Relaxed surfaces of Y4C3 (I-43d)

Miller indices refer to the conventional cell with roughly a = 7.8 Å. A slab's termination, or an adsorbate's site, needn't be the most stable one. Unless it was free, the lattice is the bulk crystal's, which may come from another functional.

A (100) slab (18 C and 24 Y atoms), relaxed in r2SCAN+rVV10 with the first 16 atoms held:
42
Lattice="7.8452 0 0 0 7.8452 0 0 0 27.0678" pbc="T T F"
C 0.981 0 11.573
C 6.865 3.923 11.573
Y 1.599 5.522 11.935
Y 6.246 6.246 11.935
C 3.923 5.884 12.553
Y 3.56 0.362 13.172
Y 4.285 3.56 13.172
C 5.884 0.981 13.534
C 1.961 2.942 13.534
Y 0.362 0.362 13.896
Y 7.483 3.56 13.896
C 0 5.884 14.515
Y 2.324 5.522 15.133
Y 5.522 6.246 15.133
C 2.942 0 15.495
C 4.903 3.923 15.495
Y 1.865 2.796 7.886
Y 5.575 1.406 8.186
C 7.719 2.017 8.916
C 3.274 1.771 9.3
Y 7.297 4.376 9.316
Y 0.44 7.537 9.262
C 1.871 4.857 9.562
C 5.979 6.969 9.627
Y 4.14 4.051 9.858
Y 3.647 7.235 9.957
C 4.096 1.734 10.516
Y 1.605 2.28 11.098
Y 6.342 1.569 11.242
Y 5.426 1.569 15.825
Y 2.318 2.28 15.97
C 7.672 1.734 16.552
Y 0.276 7.235 17.111
Y 7.628 4.051 17.21
C 5.789 6.969 17.441
C 2.051 4.857 17.506
C 0.649 1.771 17.767
Y 4.471 4.376 17.751
Y 3.482 7.537 17.806
C 4.049 2.017 18.152
Y 6.193 1.406 18.882
Y 2.058 2.796 19.182

A (110) slab (24 C and 32 Y atoms), relaxed in r2SCAN+rVV10 with the first 22 atoms held:
56
Lattice="6.7941 0 0 -2.2647 12.8111 0 0 0 26.3948" pbc="T T F"
Y 3.188 0.296 11.298
Y 5.453 6.701 11.298
Y 0.923 2.611 11.811
Y 2.056 5.814 11.811
Y 3.188 9.017 11.811
Y 4.32 12.219 11.811
Y 4.32 3.499 12.323
Y -0.209 9.904 12.323
C 5.096 1.201 12.504
C 0.566 7.607 12.504
C 1.699 0 13.197
C 3.963 6.406 13.197
C 1.699 3.603 13.891
C 3.963 10.009 13.891
Y -0.209 5.1 14.072
Y 2.056 11.506 14.072
Y 2.892 1.601 14.584
Y 6.289 1.601 14.584
Y 1.76 8.007 14.584
Y 5.157 8.007 14.584
Y 3.188 5.1 15.097
Y -1.342 11.506 15.097
C -0.243 3.155 8.205
Y 1.745 1.764 8.437
Y 4.443 8.176 8.568
C 3.59 0.176 8.841
C -0.707 6.691 8.942
Y 4.375 4.856 9.022
Y 2.954 11.437 8.979
Y -0.39 11.292 9.144
Y 0.812 4.864 9.16
Y 5.265 1.846 9.506
Y 0.938 8.21 9.566
C 0.354 0.185 9.685
C 2.92 6.84 9.796
C 2.85 3.243 10.261
C -1.648 9.551 10.398
C 1.636 10.72 10.998
C -0.534 4.421 11.288
C 5.099 3.605 15.18
C 0.682 10.036 15.435
C 0.561 6.436 16.113
C 2.8 12.755 16.059
C 1.7 1.065 16.511
C 4.087 7.692 16.716
Y 3.253 10.012 16.832
Y 1.038 3.453 16.886
Y 4.215 2.54 17.281
Y 5.351 5.518 17.348
Y 0.717 12.095 17.256
Y -0.458 8.92 17.359
C 3.105 4.616 17.51
C -1.515 10.926 17.538
Y 6.685 0.393 17.921
Y 2.236 6.63 17.862
C 6.202 2.752 18.261

A (110) slab (24 C and 32 Y atoms), relaxed in r2SCAN+rVV10 with the first 16 atoms held:
56
Lattice="6.7941 0 0 -2.2647 12.8111 0 0 0 26.3948" pbc="T T F"
C -0.566 3.203 11.811
C 1.699 9.608 11.811
C 3.963 0.4 12.504
C -0.566 6.806 12.504
Y 2.056 1.897 12.685
Y 4.32 8.303 12.685
Y 0.628 4.804 13.197
Y 4.025 4.804 13.197
Y -0.505 11.21 13.197
Y 2.892 11.21 13.197
Y 5.453 1.897 13.71
Y 0.923 8.303 13.71
C 0.566 0.4 13.891
C 2.831 6.806 13.891
C 2.831 3.203 14.584
C -1.699 9.608 14.584
Y 0.047 8.023 7.73
Y 0.084 0.606 7.799
Y 3.388 2.23 7.938
Y 2.883 6.083 8.144
C 0.815 9.891 8.754
C 4.982 0.754 9.017
C 0.693 6.254 9.088
C 1.642 1.222 9.384
C 3.333 4.14 9.471
Y 3.031 9.76 9.743
Y 0.949 3.571 9.793
C 3.963 7.571 9.769
Y 0.897 12.171 9.895
Y 5.389 5.781 10.358
Y -0.407 9.137 10.554
Y 4.366 2.375 10.749
C 3.075 4.473 10.915
Y 6.645 0.24 10.954
Y 1.985 6.826 11.011
C 4.841 10.786 11.369
C 5.973 4.381 15.025
Y 3.117 0.42 15.383
Y 5.513 6.645 15.44
C 1.942 10.879 15.479
Y 3.234 8.781 15.646
Y 0.725 2.732 15.84
Y 4.257 12.186 16.037
Y 2.029 5.766 16.5
C 5.095 1.166 16.626
Y -0.183 9.977 16.601
Y 4.163 3.355 16.652
C 2.201 10.545 16.924
C 0.51 7.627 17.011
C -0.439 12.66 17.306
C 3.85 7.159 17.378
C 1.948 3.485 17.641
Y 1.751 12.489 18.251
Y 2.256 8.635 18.457
Y -1.048 7.012 18.596
Y 1.18 1.618 18.665

A (100) slab (30 C and 40 Y atoms), relaxed in r2SCAN+rVV10 with the first 26 atoms held:
70
Lattice="7.8452 0 0 0 7.8452 0 0 0 34.913" pbc="T T F"
Y 0.362 0.362 13.896
Y 7.483 3.56 13.896
C 0 5.884 14.515
Y 2.324 5.522 15.133
Y 5.522 6.246 15.133
C 2.942 0 15.495
C 4.903 3.923 15.495
Y 5.522 1.599 15.858
Y 2.324 2.324 15.858
C 0 1.961 16.476
Y 7.483 4.285 17.094
Y 0.362 7.483 17.094
C 1.961 4.903 17.456
C 5.884 6.865 17.456
Y 4.285 4.285 17.819
Y 3.56 7.483 17.819
C 3.923 1.961 18.437
Y 6.246 1.599 19.055
Y 1.599 2.324 19.055
C 0.981 0 19.418
C 6.865 3.923 19.418
Y 1.599 5.522 19.78
Y 6.246 6.246 19.78
C 3.923 5.884 20.398
Y 3.56 0.362 21.017
Y 4.285 3.56 21.017
Y 1.795 2.786 7.908
Y 5.498 1.353 8.217
C 7.645 1.99 8.945
Y 0.381 7.509 9.223
C 3.217 1.711 9.301
Y 7.2 4.35 9.349
C 1.787 4.775 9.556
C 5.94 6.889 9.573
Y 4.074 4.002 9.887
Y 3.617 7.155 9.989
C 4.048 1.666 10.518
Y 1.562 2.205 11.073
Y 6.299 1.553 11.275
C 0.802 7.793 11.547
C 6.722 3.927 11.646
Y 1.528 5.47 11.905
Y 6.233 6.278 11.925
C 3.849 5.919 12.379
Y 4.276 3.617 13.142
Y 3.547 0.384 13.16
C 1.968 2.881 13.498
C 5.861 0.895 13.582
C 5.907 0.895 21.331
C 1.955 2.881 21.415
Y 0.375 0.384 21.753
Y 7.492 3.617 21.771
C 0.073 5.919 22.534
Y 2.394 5.47 23.008
Y 5.535 6.278 22.988
C 5.045 3.927 23.267
C 3.121 7.793 23.366
Y 5.469 1.553 23.638
Y 2.36 2.205 23.839
C 7.72 1.666 24.395
Y 0.305 7.155 24.924
Y 7.694 4.002 25.025
C 5.828 6.889 25.34
C 2.135 4.775 25.357
C 0.705 1.711 25.612
Y 4.567 4.35 25.564
Y 3.542 7.509 25.69
C 4.123 1.99 25.968
Y 6.27 1.353 26.696
Y 2.128 2.786 27.005
